Relaxed crystal structures

CoRh(BO3)2 (R-3), no spin, relaxed in r2SCAN+U:
{"group": "R-3", "cell": {"a": 4.552, "c": 14.05}, "sites": [["Rh", "3a", 0, 0, 0], ["Co", "3b", 0, 0, 0.5], ["B", "6c", 0, 0, 0.2461], ["O", "18f", 0.2946, -0.0134, 0.2471]]}

CoBO3 (C2221), relaxed in r2SCAN+U:
{"group": "C222_1", "cell": {"a": 4.589, "b": 7.819, "c": 4.97}, "sites": [["Co", "4b", 0, 0.1623, 0.25], ["B", "4a", 0.4992, 0, 0], ["O", "4a", 0.1971, 0, 0], ["O", "8c", 0.1478, 0.3484, 0.0004]]}

CoBO3 (P6322), no spin, relaxed in r2SCAN+U:
{"group": "P6_322", "cell": {"a": 4.417, "c": 4.719}, "sites": [["Co", "2c", "1/3", "2/3", 0.25], ["B", "2a", 0, 0, 0], ["O", "6g", 0.3109, 0, 0]]}

CoBO3 (P63/m), relaxed in r2SCAN+U:
{"group": "P6_3/m", "cell": {"a": 4.559, "c": 5.022}, "sites": [["Co", "2b", 0, 0, 0], ["B", "2c", "1/3", "2/3", 0.25], ["O", "6h", 0.2859, 0.3432, 0.25]]}
